Relaxed structures: R-3m GeSb2Te4(0001) on P63/mmc WS2(0001)

4 cells of GeSb2Te4(0001) on 7 of WS2(0001), with [2-1-10] along [5-4-10]; the film is strained by −1.6% and −1.6% in the plane and +1.8% along its normal. The learned potential PET-MAD placed the film on the substrate, for up to three pairs of terminations. DFT then relaxed up to 6 Å on each side of the interface, with the rest of the substrate held and the rest of the film rigid, and the same atoms of each slab alone.

The strained slab of R-3m GeSb2Te4(0001) alone (8 Ge, 16 Sb and 32 Te atoms), relaxed in r2SCAN+rVV10:
56
Lattice="-1.5837 8.2292 0 -6.3348 -5.4861 0 0 0 38.4" pbc="T T F"
Te -6.425 -3.822 6.743
Te -3.258 -1.079 6.743
Te -7.217 0.293 6.743
Te -4.049 3.036 6.743
Sb -5.619 -1.501 8.473
Sb -2.451 1.242 8.473
Sb -6.411 2.614 8.473
Sb -3.243 5.356 8.473
Te -4.047 -3.357 10.502
Te -0.88 -0.614 10.502
Te -4.839 0.757 10.502
Te -1.671 3.5 10.502
Ge -6.414 -3.797 12.205
Ge -3.247 -1.054 12.205
Ge -7.206 0.318 12.205
Ge -4.039 3.061 12.205
Te -5.625 -1.51 13.918
Te -2.458 1.233 13.918
Te -6.417 2.604 13.918
Te -3.249 5.347 13.918
Sb -4.039 -3.339 15.959
Sb -0.872 -0.596 15.959
Sb -4.831 0.775 15.959
Sb -1.663 3.518 15.959
Te -6.417 -3.796 17.69
Te -3.249 -1.054 17.69
Te -7.209 0.318 17.69
Te -4.041 3.061 17.69
Te -5.624 -1.508 20.711
Te -2.457 1.235 20.711
Te -6.416 2.606 20.711
Te -3.249 5.349 20.711
Sb -4.041 -3.338 22.442
Sb -0.873 -0.595 22.442
Sb -4.832 0.777 22.442
Sb -1.665 3.52 22.442
Te -6.417 -3.795 24.483
Te -3.249 -1.052 24.483
Te -7.208 0.319 24.483
Te -4.041 3.062 24.483
Ge -5.623 -1.511 26.198
Ge -2.455 1.232 26.198
Ge -6.414 2.604 26.198
Ge -3.247 5.347 26.198
Te -4.042 -3.337 27.879
Te -0.875 -0.594 27.879
Te -4.834 0.777 27.879
Te -1.667 3.52 27.879
Sb -6.414 -3.791 29.922
Sb -3.246 -1.048 29.922
Sb -7.205 0.324 29.922
Sb -4.038 3.067 29.922
Te -5.624 -1.509 31.65
Te -2.457 1.234 31.65
Te -6.416 2.606 31.65
Te -3.249 5.349 31.65
